Relaxed surfaces of Cd3Zr2 (R-3m)

Miller indices refer to the conventional cell with roughly a = 3.1 Å, c = 38.3 Å. A slab's termination, or an adsorbate's site, needn't be the most stable one. Unless it was free, the lattice is the bulk crystal's, which may come from another functional.

A (0001) slab (Cd3Zr2), relaxed in RPBE:
5
Lattice="3.1499 0 0 -1.575 2.7279 0 0 0 25.6907" pbc="T T F"
Cd 0 0 7.506
Zr 1.575 0.909 10.174
Cd 0 1.819 12.845
Zr 0 0 15.517
Cd 1.575 0.909 18.184

A (0001) slab with H added as an adsorbate (Cd12HZr8), relaxed in RPBE with the first 12 atoms held:
21
Lattice="6.2999 0 0 -3.1499 5.4558 0 0 0 25.6907" pbc="T T F"
Cd 0 0 6.256
Cd 3.15 0 6.256
Cd -1.575 2.728 6.256
Cd 1.575 2.728 6.256
Zr 1.575 0.909 8.924
Zr 4.725 0.909 8.924
Zr 0 3.637 8.924
Zr 3.15 3.637 8.924
Cd 0 1.819 11.595
Cd 3.15 1.819 11.595
Cd -1.575 4.547 11.595
Cd 1.575 4.547 11.595
Zr 0 0.04 14.218
Zr -1.531 2.68 14.242
Zr 1.531 2.68 14.242
Zr 3.15 0.094 14.425
Cd 3.15 3.509 16.774
Cd 0 3.684 16.889
Cd 1.518 0.891 17.012
Cd 4.782 0.891 17.012
H 0 0.835 18.283

A (0001) slab with H added as an adsorbate (Cd12HZr8), relaxed in RPBE with the first 12 atoms held:
21
Lattice="6.2999 0 0 -3.1499 5.4558 0 0 0 25.6907" pbc="T T F"
Cd 0 0 6.256
Cd 3.15 0 6.256
Cd -1.575 2.728 6.256
Cd 1.575 2.728 6.256
Zr 1.575 0.909 8.924
Zr 4.725 0.909 8.924
Zr 0 3.637 8.924
Zr 3.15 3.637 8.924
Cd 0 1.819 11.595
Cd 3.15 1.819 11.595
Cd -1.575 4.547 11.595
Cd 1.575 4.547 11.595
Zr 3.15 0.057 14.214
Zr 1.624 2.7 14.214
Zr 4.676 2.7 14.214
Zr 0 0 14.506
Cd 0 3.637 16.714
Cd 1.601 0.924 17.004
Cd 4.699 0.924 17.004
Cd 3.15 3.608 17.004
H 3.15 1.819 18.163

A (0001) slab with H added as an adsorbate (Cd12HZr8), relaxed in RPBE with the first 12 atoms held:
21
Lattice="6.2999 0 0 -3.1499 5.4558 0 0 0 25.6907" pbc="T T F"
Cd 0 0 6.256
Cd 3.15 0 6.256
Cd -1.575 2.728 6.256
Cd 1.575 2.728 6.256
Zr 1.575 0.909 8.924
Zr 4.725 0.909 8.924
Zr 0 3.637 8.924
Zr 3.15 3.637 8.924
Cd 0 1.819 11.595
Cd 3.15 1.819 11.595
Cd -1.575 4.547 11.595
Cd 1.575 4.547 11.595
Zr 0.082 0.047 14.281
Zr 3.068 0.047 14.281
Zr 1.575 2.633 14.281
Zr -1.575 2.728 14.262
Cd 4.725 0.913 16.841
Cd -0.003 3.635 16.841
Cd 3.153 3.635 16.841
Cd 1.575 0.909 17.066
H 1.575 0.909 18.813

A (0001) slab with H added as an adsorbate (Cd12HZr8), relaxed in RPBE with the first 12 atoms held:
21
Lattice="6.2999 0 0 -3.1499 5.4558 0 0 0 25.6907" pbc="T T F"
Cd 0 0 6.256
Cd 3.15 0 6.256
Cd -1.575 2.728 6.256
Cd 1.575 2.728 6.256
Zr 1.575 0.909 8.924
Zr 4.725 0.909 8.924
Zr 0 3.637 8.924
Zr 3.15 3.637 8.924
Cd 0 1.819 11.595
Cd 3.15 1.819 11.595
Cd -1.575 4.547 11.595
Cd 1.575 4.547 11.595
Zr -1.575 2.741 14.206
Zr -3.138 5.449 14.206
Zr -0.012 5.449 14.206
Zr 1.575 2.728 14.453
H -1.575 4.547 15.134
Cd 4.725 0.909 16.793
Cd 1.575 0.887 17.12
Cd -0.019 3.648 17.12
Cd 3.169 3.648 17.12

A (0001) slab with OH added as an adsorbate (Cd12HOZr8), relaxed in RPBE with the first 12 atoms held:
22
Lattice="6.2999 0 0 -3.1499 5.4558 0 0 0 25.6907" pbc="T T F"
Cd 0 0 6.256
Cd 3.15 0 6.256
Cd -1.575 2.728 6.256
Cd 1.575 2.728 6.256
Zr 1.575 0.909 8.924
Zr 4.725 0.909 8.924
Zr 0 3.637 8.924
Zr 3.15 3.637 8.924
Cd 0 1.819 11.595
Cd 3.15 1.819 11.595
Cd -1.575 4.547 11.595
Cd 1.575 4.547 11.595
Zr -1.573 2.809 14.229
Zr -3.075 5.414 14.229
Zr -0.071 5.412 14.228
Zr 1.572 2.727 14.388
Cd 4.727 0.904 16.716
Cd 1.577 0.966 16.935
Cd 0.057 3.602 16.937
Cd 3.099 3.599 16.935
O -1.571 4.544 18.377
H -1.57 4.55 19.35

A (0001) slab with OH added as an adsorbate (Cd12HOZr8), relaxed in RPBE with the first 12 atoms held:
22
Lattice="6.2999 0 0 -3.1499 5.4558 0 0 0 25.6907" pbc="T T F"
Cd 0 0 6.256
Cd 3.15 0 6.256
Cd -1.575 2.728 6.256
Cd 1.575 2.728 6.256
Zr 1.575 0.909 8.924
Zr 4.725 0.909 8.924
Zr 0 3.637 8.924
Zr 3.15 3.637 8.924
Cd 0 1.819 11.595
Cd 3.15 1.819 11.595
Cd -1.575 4.547 11.595
Cd 1.575 4.547 11.595
Zr 6.298 0.001 14.246
Zr 3.148 0.028 14.28
Zr 1.592 2.714 14.28
Zr 4.703 2.714 14.279
Cd -0.005 3.639 16.84
Cd 1.621 0.94 16.916
Cd 4.669 0.94 16.914
Cd 3.146 3.579 16.913
O 6.293 0.001 18.362
H 6.292 0.001 19.333
